Relaxed crystal structures

LaCo2Ge2 (I4/mmm), relaxed in PBE:
{"group": "I4/mmm", "cell": {"a": 4.102, "c": 10.314}, "sites": [["La", "2a", 0, 0, 0], ["Co", "4d", 0, 0.5, 0.25], ["Ge", "4e", 0, 0, 0.3634]]}

Co2TlAs2 (I4/mmm), relaxed in r2SCAN:
{"group": "I4/mmm", "cell": {"a": 3.713, "c": 13.881}, "sites": [["Tl", "2a", 0, 0, 0], ["Co", "4d", 0, 0.5, 0.25], ["As", "4e", 0, 0, 0.3461]]}

AcCo2As2 (I4/mmm), relaxed in r2SCAN:
{"group": "I4/mmm", "cell": {"a": 4.089, "c": 11.095}, "sites": [["Ac", "2a", 0, 0, 0], ["Co", "4d", 0, 0.5, 0.25], ["As", "4e", 0, 0, 0.3513]]}

AcCo2Ge2 (I4/mmm), relaxed in r2SCAN:
{"group": "I4/mmm", "cell": {"a": 4.191, "c": 10.575}, "sites": [["Ac", "2a", 0, 0, 0], ["Co", "4d", 0, 0.5, 0.25], ["Ge", "4e", 0, 0, 0.3534]]}
